Relaxed structures from a DFT study of Co on Se's site in free-standing monolayer 2H-WSe2

They can include metastable forms and reference structures, such as a clean host or a free molecule. Learned potentials proposed many of the starting structures, and made any amorphous part.

A slab (CoSe71W36, charge -1, net moment 2 μB), relaxed in HSE06:
108
Lattice="19.7233 0 0 -9.8616 17.0809 0 0 0 19" pbc="T T F"
Se 0 1.925 7.78
Se 3.358 1.881 7.779
Se 16.366 1.881 7.78
Se -1.655 4.748 7.825
Se 1.656 4.75 7.824
Se 8.224 16.15 7.847
Se -8.225 16.151 7.848
Se 6.599 1.895 7.862
Se 9.862 1.895 7.876
Se 13.125 1.895 7.862
Se 4.945 4.752 7.865
Se 8.225 4.751 7.881
Se 11.499 4.751 7.882
Se 14.779 4.752 7.866
Se -3.293 7.59 7.879
Se 0 7.576 7.879
Se 3.294 7.59 7.879
Se 6.581 7.602 7.892
Se 9.862 7.605 7.898
Se 13.144 7.602 7.893
Se -4.937 10.44 7.898
Se -1.644 10.427 7.889
Se 1.645 10.427 7.889
Se 4.937 10.44 7.897
Se 8.222 10.454 7.903
Se 11.502 10.454 7.903
Se -6.583 13.295 7.889
Se -3.284 13.271 7.884
Se 0 13.269 7.884
Se 3.285 13.272 7.884
Se 6.584 13.294 7.889
Se 9.862 13.307 7.896
Se -4.908 16.115 7.854
Se -1.634 16.118 7.871
Se 1.635 16.118 7.871
Se 4.909 16.115 7.854
W 1.719 2.783 9.415
W 18.006 2.78 9.417
W 3.314 0.025 9.489
W 16.41 0.023 9.489
W -0.002 0.108 9.487
W 4.94 2.835 9.506
W 8.223 2.846 9.536
W 11.501 2.846 9.537
W 14.784 2.834 9.507
W 0.001 5.649 9.503
W 3.287 5.678 9.517
W 6.58 5.694 9.54
W 9.862 5.698 9.549
W 13.144 5.694 9.541
W 16.437 5.677 9.518
W -1.644 8.523 9.543
W 1.644 8.523 9.542
W 0 11.374 9.549
W -4.926 14.235 9.537
W -1.641 14.226 9.541
W 1.642 14.226 9.541
W 4.927 14.235 9.537
W -8.22 14.272 9.542
W 8.22 14.272 9.541
W -3.277 17.076 9.523
W 0 17.074 9.535
W 3.277 17.076 9.523
W -4.928 8.537 9.553
W 4.929 8.537 9.552
W 8.219 8.551 9.56
W 11.505 8.551 9.56
W -6.576 11.402 9.559
W -3.284 11.381 9.552
W 3.285 11.381 9.551
W 6.577 11.401 9.559
W 9.862 11.41 9.563
Se -1.63 4.64 11.142
Se 1.631 4.641 11.142
Se 3.271 1.885 11.167
Se 6.569 1.893 11.184
Se 9.862 1.892 11.197
Se 13.155 1.893 11.185
Se 16.453 1.884 11.168
Co 0.002 1.97 11.159
Se 4.926 4.727 11.179
Se 8.217 4.74 11.204
Se 11.507 4.74 11.204
Se 14.798 4.727 11.18
Se 0.001 7.538 11.183
Se -3.278 7.559 11.201
Se 3.279 7.559 11.2
Se 6.572 7.587 11.211
Se 9.862 7.595 11.216
Se 13.152 7.587 11.212
Se -4.93 10.438 11.214
Se -1.641 10.419 11.209
Se 1.642 10.419 11.209
Se 4.93 10.438 11.213
Se 8.219 10.454 11.221
Se 11.505 10.455 11.221
Se -6.58 13.318 11.207
Se -3.287 13.286 11.205
Se 0 13.278 11.204
Se 3.288 13.285 11.205
Se 6.581 13.317 11.206
Se 9.862 13.332 11.209
Se -4.934 16.145 11.177
Se -1.645 16.13 11.196
Se 1.645 16.13 11.196
Se 4.935 16.145 11.177
Se -8.229 16.239 11.162
Se 8.228 16.238 11.163

A slab (CoSe71W36, charge -2, net moment 3 μB), relaxed in r2SCAN+rVV10:
108
Lattice="19.7951 0 0 -9.8975 17.143 0 0 0 19" pbc="T T F"
Se -0.012 1.898 7.795
Se 3.312 1.887 7.822
Se 16.472 1.9 7.81
Se -1.661 4.822 7.784
Se 1.641 4.779 7.824
Se -8.201 16.15 7.784
Se 8.233 16.173 7.812
Se 6.598 1.903 7.876
Se 9.896 1.905 7.889
Se 13.19 1.905 7.871
Se 4.938 4.755 7.879
Se 8.241 4.758 7.893
Se 11.54 4.76 7.888
Se 14.839 4.766 7.865
Se -3.305 7.636 7.864
Se 0.002 7.646 7.851
Se 3.298 7.619 7.876
Se 6.592 7.614 7.893
Se 9.892 7.615 7.894
Se 13.192 7.621 7.882
Se -4.946 10.477 7.879
Se -1.645 10.488 7.871
Se 1.655 10.487 7.878
Se 4.949 10.474 7.889
Se 8.244 10.471 7.888
Se 11.547 10.471 7.882
Se -6.587 13.32 7.864
Se -3.286 13.33 7.871
Se 0.008 13.337 7.88
Se 3.302 13.335 7.881
Se 6.595 13.327 7.871
Se 9.898 13.325 7.866
Se -4.923 16.177 7.851
Se -1.637 16.19 7.877
Se 1.652 16.191 7.88
Se 4.948 16.189 7.867
W -1.67 2.925 9.426
W -9.846 17.094 9.427
W 13.202 0.002 9.537
W 16.515 0.012 9.499
W 1.625 2.84 9.462
W 4.928 2.836 9.525
W 14.855 2.85 9.515
W 11.55 2.854 9.549
W -3.286 5.722 9.51
W -0.021 5.729 9.491
W 3.272 5.707 9.524
W 13.197 5.715 9.54
W -4.948 8.574 9.541
W -1.647 8.583 9.527
W 1.647 8.579 9.534
W -6.595 11.428 9.541
W -3.293 11.432 9.54
W 0.003 11.433 9.542
W 3.3 11.434 9.548
W 6.597 11.432 9.549
W 9.899 11.429 9.54
W -8.234 14.294 9.51
W -4.937 14.282 9.527
W -1.644 14.286 9.542
W 1.656 14.289 9.546
W 4.953 14.289 9.538
W 8.246 14.297 9.515
W -6.595 17.116 9.491
W -3.293 17.136 9.533
W 0.006 17.141 9.548
W 8.241 2.851 9.552
W 6.585 5.706 9.55
W 9.893 5.71 9.555
W 4.94 8.568 9.552
W 8.242 8.569 9.556
W 11.547 8.571 9.551
Co -0.043 1.879 10.996
Se 3.218 1.877 11.161
Se 6.572 1.895 11.201
Se 9.898 1.902 11.212
Se 13.222 1.906 11.201
Se 16.575 1.923 11.155
Se -1.623 4.736 11.169
Se 1.586 4.703 11.16
Se 4.912 4.74 11.192
Se 8.235 4.755 11.215
Se 11.554 4.759 11.211
Se 14.868 4.755 11.179
Se -3.288 7.611 11.191
Se -0.004 7.609 11.18
Se 3.279 7.601 11.202
Se 6.587 7.611 11.216
Se 9.896 7.618 11.216
Se 13.203 7.616 11.208
Se -4.944 10.478 11.205
Se -1.647 10.475 11.203
Se 1.649 10.475 11.207
Se 4.947 10.477 11.213
Se 8.249 10.483 11.211
Se 11.548 10.483 11.208
Se -6.599 13.347 11.191
Se -3.298 13.336 11.203
Se 0.004 13.335 11.207
Se 3.309 13.341 11.209
Se 6.612 13.355 11.201
Se 9.903 13.356 11.179
Se -8.255 16.227 11.169
Se -4.959 16.191 11.18
Se -1.65 16.19 11.207
Se 1.662 16.194 11.209
Se 4.981 16.209 11.183
Se 8.304 16.251 11.154

A slab (CoSe71W36, charge -2, net moment 1 μB), relaxed in r2SCAN+rVV10:
108
Lattice="19.7951 0 0 -9.8975 17.143 0 0 0 19" pbc="T T F"
Se -0.022 1.898 7.773
Se 16.468 1.909 7.824
Se -1.667 4.825 7.783
Se 1.649 4.758 7.847
Se -8.186 16.128 7.769
Se 8.252 16.195 7.843
Se 3.284 1.901 7.856
Se 6.589 1.903 7.89
Se 9.889 1.906 7.903
Se 13.185 1.907 7.882
Se 4.934 4.753 7.899
Se 8.235 4.758 7.909
Se 11.535 4.761 7.9
Se 14.834 4.768 7.873
Se -3.305 7.641 7.867
Se 0.005 7.64 7.863
Se 3.298 7.617 7.889
Se 6.589 7.612 7.909
Se 9.888 7.615 7.906
Se 13.19 7.622 7.891
Se -4.943 10.476 7.885
Se -1.642 10.487 7.881
Se 1.657 10.483 7.89
Se 4.951 10.475 7.904
Se 8.242 10.471 7.902
Se 11.547 10.471 7.891
Se -6.577 13.311 7.868
Se -3.283 13.33 7.88
Se 0.01 13.337 7.891
Se 3.305 13.335 7.895
Se 6.604 13.335 7.885
Se 9.897 13.325 7.875
Se -4.922 16.179 7.86
Se -1.639 16.19 7.889
Se 1.652 16.193 7.894
Se 4.942 16.186 7.867
W -1.654 2.927 9.429
W -9.774 17.119 9.432
W 13.205 0 9.549
W 16.48 0.014 9.513
W 1.553 2.821 9.512
W 4.927 2.84 9.545
W 14.851 2.856 9.524
W -3.287 5.731 9.512
W -0.023 5.72 9.504
W 3.276 5.709 9.545
W 13.194 5.718 9.55
W -4.945 8.575 9.549
W -1.65 8.579 9.535
W 1.648 8.575 9.548
W -6.59 11.424 9.549
W -3.292 11.43 9.548
W -8.223 14.284 9.513
W -4.936 14.279 9.535
W 8.258 14.303 9.527
W -6.604 17.096 9.502
W -3.296 17.137 9.547
W 8.232 2.849 9.567
W 11.548 2.854 9.561
W 6.58 5.705 9.569
W 9.889 5.711 9.569
W 4.938 8.567 9.567
W 8.241 8.568 9.57
W 11.545 8.571 9.561
W 0.006 11.432 9.552
W 3.299 11.432 9.561
W 6.6 11.44 9.563
W 9.901 11.429 9.551
W -1.642 14.285 9.552
W 1.655 14.289 9.558
W 4.958 14.295 9.55
W 0.001 17.139 9.56
Co -0.092 1.839 10.928
Se 8.325 16.281 11.141
Se 3.204 1.869 11.173
Se 6.568 1.893 11.22
Se 9.895 1.902 11.224
Se 13.221 1.908 11.211
Se 16.577 1.93 11.155
Se -1.627 4.735 11.173
Se 1.582 4.705 11.181
Se 4.91 4.739 11.216
Se 8.234 4.754 11.231
Se 11.552 4.76 11.223
Se 14.868 4.762 11.186
Se -3.289 7.611 11.201
Se -0.007 7.605 11.191
Se 3.278 7.603 11.22
Se 6.586 7.612 11.231
Se 9.896 7.619 11.229
Se 13.203 7.619 11.217
Se -4.941 10.476 11.214
Se -1.646 10.472 11.21
Se 1.649 10.474 11.22
Se 4.949 10.481 11.225
Se 8.251 10.485 11.223
Se 11.551 10.483 11.218
Se -6.593 13.34 11.2
Se -3.297 13.334 11.211
Se 0.005 13.334 11.219
Se 3.311 13.342 11.22
Se 6.621 13.364 11.213
Se 9.91 13.357 11.189
Se -8.239 16.209 11.188
Se -4.958 16.187 11.193
Se -1.652 16.188 11.219
Se 1.662 16.196 11.22
Se 4.971 16.205 11.207

A slab (CoSe71W36, charge -2, net moment 5 μB), relaxed in r2SCAN+rVV10:
108
Lattice="19.7951 0 0 -9.8975 17.143 0 0 0 19" pbc="T T F"
Se -0.002 1.903 7.824
Se 3.328 1.891 7.811
Se 16.465 1.891 7.802
Se -1.654 4.796 7.797
Se 1.652 4.792 7.812
Se -8.22 16.169 7.799
Se 8.222 16.171 7.805
Se 6.605 1.904 7.866
Se 9.899 1.905 7.88
Se 13.188 1.904 7.864
Se 4.951 4.763 7.862
Se 8.249 4.761 7.88
Se 11.545 4.76 7.876
Se 14.845 4.763 7.866
Se -3.303 7.626 7.865
Se 0.003 7.631 7.864
Se 3.303 7.624 7.865
Se 6.599 7.619 7.88
Se 9.898 7.618 7.883
Se 13.196 7.62 7.878
Se -4.949 10.476 7.877
Se -1.65 10.481 7.875
Se 1.65 10.48 7.872
Se 4.95 10.476 7.881
Se 8.246 10.475 7.876
Se 11.548 10.474 7.879
Se -6.594 13.326 7.866
Se -3.295 13.329 7.874
Se 0 13.333 7.878
Se 3.296 13.33 7.875
Se 6.594 13.325 7.863
Se 9.898 13.331 7.866
Se -4.937 16.185 7.864
Se -1.646 16.188 7.872
Se 1.645 16.188 7.875
Se 4.939 16.184 7.864
W 1.684 2.875 9.449
W 18.1 2.889 9.442
W 9.904 17.09 9.443
W 3.285 -0.001 9.496
W 6.604 0.001 9.529
W 13.196 0.004 9.529
W 16.506 0.007 9.495
W 14.853 2.841 9.512
W 4.944 2.852 9.516
W 8.243 2.853 9.539
W 11.553 2.857 9.538
W -3.28 5.712 9.513
W -0.009 5.701 9.496
W 3.293 5.713 9.515
W 6.591 5.71 9.535
W 9.902 5.712 9.542
W 13.195 5.711 9.534
W -4.944 8.572 9.538
W -1.652 8.571 9.529
W 1.656 8.574 9.53
W 4.942 8.568 9.539
W 8.249 8.575 9.542
W 11.548 8.571 9.542
W -6.595 11.431 9.538
W -3.302 11.427 9.539
W 0.002 11.427 9.538
W 3.294 11.427 9.539
W 6.602 11.434 9.538
W 9.894 11.429 9.534
W -8.241 14.302 9.513
W -4.949 14.284 9.529
W -1.65 14.288 9.538
W 1.649 14.285 9.538
W 4.954 14.281 9.529
W 8.239 14.296 9.513
W -0.004 17.14 9.539
Co -0.013 1.899 10.975
Se 3.253 1.9 11.164
Se 6.581 1.904 11.193
Se 9.899 1.904 11.198
Se 13.214 1.905 11.192
Se 16.545 1.903 11.166
Se -1.626 4.723 11.171
Se 1.622 4.722 11.163
Se 4.933 4.752 11.184
Se 8.242 4.76 11.199
Se 11.553 4.759 11.202
Se 14.864 4.751 11.174
Se -3.291 7.603 11.19
Se 0.002 7.599 11.173
Se 3.291 7.604 11.194
Se 6.594 7.614 11.199
Se 9.898 7.618 11.203
Se 13.202 7.615 11.199
Se -4.949 10.475 11.201
Se -1.65 10.471 11.197
Se 1.648 10.47 11.201
Se 4.95 10.477 11.198
Se 8.249 10.482 11.202
Se 11.546 10.481 11.199
Se -6.607 13.348 11.19
Se -3.303 13.335 11.197
Se 0 13.333 11.199
Se 3.304 13.337 11.198
Se 6.608 13.347 11.193
Se 9.898 13.353 11.176
Se -8.269 16.23 11.17
Se -4.965 16.201 11.174
Se -1.655 16.192 11.201
Se 1.654 16.192 11.197
Se 4.967 16.2 11.173
Se 8.271 16.234 11.165

A slab (CoSe71W36, charge -2, net moment 3 μB), relaxed in HSE06:
108
Lattice="19.7233 0 0 -9.8616 17.0809 0 0 0 19" pbc="T T F"
Se -0.008 1.893 7.816
Se 3.306 1.879 7.821
Se 16.409 1.89 7.812
Se -1.655 4.8 7.794
Se 1.636 4.767 7.823
Se -8.176 16.094 7.795
Se 8.198 16.112 7.813
Se 6.576 1.895 7.873
Se 9.86 1.897 7.885
Se 13.14 1.897 7.868
Se 4.923 4.739 7.876
Se 8.212 4.741 7.888
Se 11.499 4.743 7.884
Se 14.785 4.748 7.866
Se -3.293 7.607 7.865
Se 0 7.615 7.854
Se 3.286 7.593 7.872
Se 6.569 7.587 7.888
Se 9.857 7.588 7.89
Se 13.145 7.593 7.881
Se -4.929 10.439 7.879
Se -1.641 10.448 7.871
Se 1.647 10.447 7.876
Se 4.93 10.436 7.885
Se 8.214 10.433 7.884
Se 11.505 10.434 7.881
Se -6.564 13.272 7.865
Se -3.276 13.281 7.871
Se 0.005 13.287 7.879
Se 3.287 13.285 7.877
Se 6.57 13.277 7.868
Se 9.862 13.277 7.866
Se -4.91 16.119 7.854
Se -1.634 16.129 7.875
Se 1.644 16.131 7.877
Se 4.928 16.13 7.865
W -1.668 2.906 9.426
W -9.823 17.031 9.427
W 13.15 0.001 9.531
W 16.452 0.009 9.495
W 1.64 2.84 9.456
W 4.916 2.829 9.519
W 8.212 2.841 9.544
W 11.507 2.843 9.542
W 14.797 2.838 9.51
W -3.277 5.702 9.509
W -0.019 5.705 9.49
W 3.265 5.689 9.519
W 6.564 5.687 9.543
W 9.857 5.689 9.548
W 13.148 5.694 9.536
W -4.93 8.542 9.538
W 1.642 8.547 9.529
W 4.923 8.537 9.544
W 8.212 8.538 9.548
W 11.505 8.54 9.545
W -1.644 8.551 9.525
W -6.572 11.387 9.538
W -3.282 11.389 9.537
W 0.002 11.39 9.537
W 3.286 11.391 9.542
W 6.573 11.39 9.542
W 9.862 11.386 9.536
W -8.205 14.239 9.509
W -4.921 14.228 9.525
W -1.639 14.233 9.537
W 1.647 14.236 9.54
W 4.932 14.234 9.531
W 8.213 14.241 9.51
W -6.572 17.059 9.49
W -3.281 17.074 9.529
W 0.003 17.077 9.542
Co -0.001 1.896 11.101
Se 16.506 1.913 11.148
Se 8.266 16.184 11.148
Se 3.218 1.875 11.158
Se 6.551 1.89 11.192
Se 9.862 1.894 11.202
Se 13.171 1.897 11.191
Se -1.619 4.714 11.162
Se 1.59 4.693 11.155
Se 4.899 4.726 11.182
Se 8.207 4.738 11.205
Se 11.511 4.741 11.202
Se 14.811 4.736 11.172
Se -3.277 7.582 11.186
Se -0.004 7.58 11.173
Se 3.269 7.574 11.193
Se 6.563 7.584 11.205
Se 9.859 7.59 11.206
Se 13.154 7.588 11.2
Se -4.928 10.44 11.198
Se -1.641 10.436 11.196
Se 1.643 10.436 11.198
Se 4.928 10.439 11.202
Se 8.218 10.444 11.202
Se 11.505 10.444 11.2
Se -6.577 13.298 11.186
Se -3.287 13.287 11.196
Se 0.003 13.286 11.199
Se 3.295 13.291 11.2
Se 6.585 13.303 11.192
Se 9.864 13.305 11.172
Se -4.942 16.133 11.173
Se -1.645 16.131 11.198
Se 1.653 16.134 11.2
Se 4.958 16.147 11.173
Se -8.231 16.169 11.161

A slab (CoSe71W36, charge +1, net moment 2 μB), relaxed in HSE06:
108
Lattice="19.7233 0 0 -9.8616 17.0809 0 0 0 19" pbc="T T F"
Se 0.001 1.897 7.679
Se 3.289 1.912 7.787
Se 16.437 1.912 7.792
Se -1.656 4.734 7.792
Se 1.657 4.741 7.786
Se 4.936 4.747 7.848
Se -0.002 7.596 7.837
Se 3.294 7.588 7.849
Se -8.232 16.125 7.79
Se -4.929 16.129 7.837
Se 4.925 16.13 7.836
Se 8.227 16.123 7.788
Se 6.573 1.906 7.852
Se 9.862 1.904 7.865
Se 13.151 1.906 7.853
Se 8.221 4.747 7.867
Se 11.505 4.747 7.869
Se 14.79 4.747 7.854
Se -3.294 7.583 7.856
Se 6.579 7.592 7.865
Se 9.863 7.591 7.873
Se 13.147 7.591 7.87
Se -4.937 10.435 7.867
Se -1.649 10.437 7.855
Se 1.645 10.438 7.852
Se 4.935 10.436 7.862
Se 8.221 10.436 7.867
Se 11.504 10.435 7.869
Se -6.585 13.283 7.855
Se -3.291 13.282 7.855
Se -0.002 13.285 7.856
Se 3.287 13.282 7.852
Se 6.581 13.281 7.85
Se 9.863 13.28 7.852
Se -1.644 16.135 7.854
Se 1.641 16.135 7.853
W -0.003 0.075 9.397
W -1.575 2.805 9.402
W 1.579 2.811 9.393
W 3.253 0.02 9.461
W 6.565 0.006 9.508
W 9.861 0.001 9.519
W 13.156 0.005 9.508
W 16.467 0.017 9.461
W 4.905 2.846 9.5
W 8.211 2.848 9.525
W 11.513 2.847 9.526
W 14.818 2.844 9.503
W -3.27 5.669 9.505
W 0.001 5.656 9.461
W 3.275 5.674 9.498
W 6.571 5.692 9.524
W 9.862 5.692 9.534
W 13.154 5.691 9.529
W -4.928 8.532 9.528
W -1.645 8.53 9.509
W 1.644 8.53 9.506
W 4.928 8.534 9.523
W 8.218 8.541 9.533
W 11.506 8.54 9.535
W -3.289 11.386 9.521
W -0.001 11.383 9.515
W 3.288 11.386 9.517
W 6.578 11.393 9.524
W 9.862 11.392 9.527
W 13.143 11.393 9.528
W -4.942 14.239 9.51
W -1.649 14.236 9.516
W 1.646 14.236 9.514
W 4.938 14.237 9.506
W -8.232 14.26 9.504
W 8.227 14.255 9.5
Se 3.195 1.893 11.123
Se 16.526 1.889 11.125
Se -1.587 4.665 11.128
Se 1.597 4.673 11.12
Se 0.001 7.553 11.148
Se 4.962 16.149 11.148
Se -8.261 16.221 11.127
Se -4.966 16.153 11.149
Se 8.254 16.208 11.121
Se 6.546 1.898 11.172
Se 9.861 1.897 11.184
Se 13.175 1.896 11.174
Se 4.913 4.735 11.171
Se 8.211 4.741 11.191
Se 11.511 4.74 11.193
Se 14.812 4.732 11.176
Se -3.272 7.566 11.176
Se 3.274 7.569 11.171
Se 6.568 7.588 11.19
Se 9.861 7.591 11.197
Se 13.155 7.587 11.194
Se -4.93 10.439 11.186
Se -1.642 10.428 11.177
Se 1.642 10.428 11.174
Se 4.929 10.438 11.182
Se 8.217 10.445 11.191
Se 11.504 10.445 11.193
Se -6.59 13.31 11.175
Se -3.296 13.292 11.177
Se -0.001 13.285 11.175
Se 3.294 13.291 11.174
Se 6.585 13.307 11.172
Se 9.86 13.307 11.173
Se -1.654 16.136 11.175
Se 1.652 16.135 11.175
Co 0.032 1.892 11.321

A slab (CoSe71W36, charge -1, net moment 2 μB), relaxed in HSE06:
108
Lattice="19.7233 0 0 -9.8616 17.0809 0 0 0 19" pbc="T T F"
Se -0.024 1.882 7.78
Se 3.264 1.895 7.85
Se 16.429 1.906 7.828
Se 1.63 4.732 7.845
Se -1.664 4.812 7.781
Se -8.169 16.077 7.779
Se 8.217 16.116 7.823
Se 6.56 1.901 7.889
Se 9.856 1.901 7.899
Se 13.147 1.903 7.881
Se 4.91 4.733 7.896
Se 8.202 4.739 7.903
Se 11.493 4.743 7.894
Se 14.779 4.751 7.868
Se -3.298 7.612 7.863
Se 0.002 7.62 7.853
Se 3.283 7.579 7.888
Se 6.562 7.579 7.902
Se 9.849 7.583 7.898
Se 13.139 7.592 7.882
Se -4.929 10.438 7.876
Se 1.652 10.447 7.883
Se 4.93 10.431 7.897
Se 8.21 10.426 7.892
Se 11.502 10.427 7.882
Se -1.638 10.453 7.871
Se -6.561 13.264 7.862
Se -3.273 13.284 7.872
Se 0.012 13.293 7.884
Se 3.296 13.29 7.888
Se 6.577 13.278 7.878
Se 9.861 13.267 7.864
Se -4.908 16.121 7.854
Se -1.633 16.136 7.884
Se 1.652 16.138 7.89
Se 4.943 16.139 7.879
W -1.617 2.945 9.42
W -9.773 17.043 9.413
W 13.163 0.008 9.543
W 16.475 0.019 9.504
W 1.543 2.802 9.487
W 4.895 2.83 9.541
W 14.807 2.853 9.519
W -3.281 5.706 9.509
W -0.033 5.705 9.489
W 3.254 5.673 9.541
W 13.146 5.697 9.542
W -4.933 8.544 9.537
W 1.639 8.544 9.537
W 11.501 8.537 9.549
W -1.646 8.552 9.524
W -6.572 11.382 9.537
W -3.283 11.39 9.535
W 0.004 11.393 9.541
W 9.863 11.38 9.54
W -8.205 14.23 9.506
W -4.923 14.227 9.524
W -1.638 14.236 9.541
W 1.654 14.24 9.549
W 4.945 14.241 9.542
W 8.23 14.24 9.516
W -6.586 17.044 9.489
W -3.288 17.076 9.538
W 9.867 0 9.552
W 8.203 2.84 9.559
W 11.509 2.846 9.554
W 6.553 5.682 9.562
W 9.851 5.687 9.56
W 4.918 8.531 9.558
W 8.208 8.533 9.559
W 3.29 11.392 9.551
W 6.575 11.389 9.552
Se 16.535 1.936 11.142
Se 8.3 16.191 11.142
Co -0.061 1.859 11.16
Se 3.184 1.856 11.16
Se 6.541 1.886 11.207
Se 9.861 1.896 11.214
Se 13.18 1.905 11.202
Se -1.622 4.738 11.17
Se 1.556 4.686 11.165
Se 4.889 4.721 11.209
Se 8.202 4.736 11.221
Se 11.51 4.744 11.212
Se 14.81 4.747 11.181
Se -3.281 7.588 11.185
Se -0.01 7.583 11.177
Se 3.261 7.57 11.206
Se 6.559 7.582 11.22
Se 9.858 7.589 11.216
Se 13.153 7.591 11.205
Se -4.927 10.44 11.198
Se -1.642 10.438 11.196
Se 1.642 10.438 11.204
Se 4.929 10.438 11.213
Se 8.219 10.441 11.211
Se 11.507 10.441 11.204
Se -6.576 13.291 11.184
Se -3.288 13.287 11.196
Se 0.005 13.288 11.204
Se 3.302 13.296 11.208
Se 6.597 13.306 11.2
Se 9.872 13.297 11.179
Se -4.947 16.128 11.177
Se -1.646 16.131 11.205
Se 1.66 16.139 11.209
Se -8.219 16.151 11.167
Se 4.976 16.157 11.184

A slab (CoSe71W36, charge +1, net moment 2 μB), relaxed in rev-vdW-DF2:
108
Lattice="19.8263 0 0 -9.9132 17.1701 0 0 0 19" pbc="T T F"
Se -0.001 1.91 7.718
Se 3.315 1.917 7.835
Se 16.517 1.919 7.838
Se -1.664 4.769 7.838
Se 1.661 4.778 7.839
Se -8.262 16.203 7.834
Se 8.258 16.206 7.839
Se 6.613 1.915 7.896
Se 9.914 1.914 7.909
Se 13.215 1.916 7.898
Se 4.961 4.774 7.896
Se 8.262 4.774 7.912
Se 11.562 4.774 7.912
Se 14.864 4.774 7.897
Se -3.312 7.63 7.898
Se -0.003 7.642 7.884
Se 3.31 7.634 7.898
Se 6.611 7.633 7.913
Se 9.912 7.633 7.918
Se 13.213 7.633 7.912
Se -4.961 10.49 7.91
Se -1.655 10.494 7.901
Se 1.655 10.495 7.902
Se 4.96 10.492 7.911
Se 8.261 10.491 7.913
Se 11.563 10.491 7.913
Se -6.612 13.348 7.896
Se -3.303 13.35 7.899
Se 6.61 13.349 7.898
Se 0.001 13.355 7.903
Se 3.304 13.352 7.901
Se 9.913 13.35 7.896
Se -4.943 16.209 7.876
Se -1.647 16.218 7.899
Se 1.65 16.219 7.901
Se 4.946 16.214 7.885
W 3.287 0.011 9.523
W 16.543 0.019 9.53
W 0.004 0.075 9.461
W -1.592 2.828 9.475
W 1.589 2.821 9.462
W -0.005 5.697 9.53
W 6.604 0.005 9.571
W 9.914 0.003 9.585
W 13.222 0.007 9.576
W 4.936 2.857 9.563
W 8.256 2.864 9.59
W 11.571 2.865 9.591
W 14.89 2.861 9.566
W -3.292 5.707 9.567
W 3.291 5.709 9.564
W 6.604 5.722 9.59
W 9.912 5.724 9.598
W 13.22 5.723 9.59
W -4.956 8.58 9.591
W -1.655 8.578 9.576
W 1.652 8.579 9.576
W 4.954 8.581 9.592
W 8.26 8.587 9.599
W 11.565 8.587 9.599
W -3.306 11.446 9.586
W -0.001 11.444 9.583
W 3.305 11.447 9.587
W -6.613 11.451 9.591
W 6.612 11.452 9.592
W 9.913 11.453 9.591
W -8.267 14.33 9.563
W -4.962 14.311 9.572
W -1.654 14.311 9.581
W 1.655 14.312 9.583
W 4.963 14.313 9.576
W 8.267 14.329 9.564
Co 0.045 1.881 11.202
Se 3.221 1.895 11.203
Se 16.604 1.908 11.213
Se -1.61 4.7 11.213
Se 1.604 4.7 11.203
Se -0.002 7.599 11.238
Se -4.981 16.231 11.234
Se 4.984 16.236 11.237
Se -8.291 16.296 11.204
Se 8.298 16.294 11.203
Se 6.585 1.907 11.257
Se 9.913 1.909 11.27
Se 13.242 1.91 11.259
Se 4.937 4.758 11.255
Se 8.254 4.767 11.276
Se 11.57 4.768 11.276
Se 14.886 4.761 11.257
Se -3.293 7.61 11.26
Se 3.291 7.611 11.259
Se 6.603 7.628 11.277
Se 9.912 7.632 11.282
Se 13.222 7.629 11.276
Se -4.957 10.494 11.27
Se -1.652 10.485 11.263
Se 1.65 10.485 11.264
Se 4.956 10.494 11.271
Se 8.261 10.501 11.277
Se 11.564 10.501 11.276
Se -6.62 13.377 11.257
Se -3.311 13.361 11.261
Se 0 13.356 11.263
Se 3.311 13.361 11.263
Se 6.621 13.378 11.259
Se 9.914 13.379 11.255
Se -1.66 16.22 11.261
Se 1.66 16.221 11.263
